Relaxed structures: Fm-3m CaTe(100) on R-3m RbNdSe2(10-14)

2 cells of CaTe(100) on 1 of RbNdSe2(10-14), with [011] along [1-210]; the film is strained by +4.3% and −3.4% in the plane and +0.0% along its normal. The learned potential PET-MAD placed the film on the substrate, for up to three pairs of terminations. DFT then relaxed up to 6 Å on each side of the interface, with the rest of the substrate held and the rest of the film rigid, and the same atoms of each slab alone.

The interface (12 Ca, 6 Nd, 6 Rb, 12 Se and 12 Te atoms), relaxed in r2SCAN+rVV10:
48
Lattice="4.3439 0 0 0 9.3783 0 0 0 50.4" pbc="T T F"
Se 0.003 1.818 7.525
Rb 2.178 8.514 7.566
Nd 2.172 3.738 7.902
Se 0 5.84 7.909
Se 2.171 3.883 10.817
Rb 0.002 1.235 10.925
Nd 4.343 5.985 10.909
Se 2.169 8.018 11.105
Se 0 6 13.967
Rb 2.172 3.342 14.165
Nd 2.172 8.031 14.165
Se 0 0.685 14.363
Se 2.172 8.011 17.146
Nd 0 0.665 17.343
Rb 0 5.354 17.343
Se 2.172 2.697 17.541
Se 4.343 0.688 20.306
Rb 2.172 7.393 20.522
Nd 2.171 2.709 20.55
Se 4.343 4.727 20.729
Rb 4.341 0.057 23.557
Se 2.17 2.73 23.616
Nd 4.342 4.817 23.703
Se 2.17 6.794 23.881
Ca 2.169 2.369 26.811
Ca 2.168 7.116 26.827
Te 4.341 4.713 26.888
Te 4.34 0.072 26.956
Te 2.168 2.419 30.034
Te 2.168 7.081 30.036
Ca 4.34 0.065 30.067
Ca 4.34 4.746 30.071
Te 4.339 0.056 33.218
Ca 2.167 2.401 33.218
Te 4.339 4.745 33.218
Ca 2.167 7.09 33.218
Ca 4.339 0.056 36.399
Te 2.167 2.401 36.399
Ca 4.339 4.745 36.399
Te 2.167 7.09 36.399
Te 4.34 0.056 39.544
Te 4.34 4.745 39.544
Ca 2.173 2.403 39.596
Ca 2.173 7.092 39.596
Ca 0.003 0.055 42.634
Ca 0.003 4.744 42.634
Te 2.173 2.399 42.799
Te 2.173 7.088 42.799

The strained slab of Fm-3m CaTe(100) alone (12 Ca and 12 Te atoms), relaxed in r2SCAN+rVV10:
24
Lattice="4.3439 0 0 0 9.3783 0 0 0 30.24" pbc="T T F"
Te 4.34 0.069 7.131
Te 4.337 4.76 7.131
Ca 2.17 2.413 7.297
Ca 2.178 7.103 7.295
Ca 4.337 0.072 10.328
Ca 4.337 4.759 10.329
Te 2.163 2.415 10.383
Te 2.164 7.105 10.383
Te 4.334 0.073 13.528
Ca 2.162 2.418 13.528
Te 4.334 4.762 13.528
Ca 2.162 7.107 13.528
Ca 4.334 0.073 16.709
Te 2.162 2.418 16.709
Ca 4.334 4.762 16.709
Te 2.162 7.107 16.709
Te 4.335 0.073 19.855
Ca 2.168 2.42 19.906
Te 4.335 4.762 19.855
Ca 2.168 7.109 19.906
Ca 4.342 0.072 22.944
Ca 4.342 4.761 22.944
Te 2.168 2.416 23.109
Te 2.168 7.105 23.109
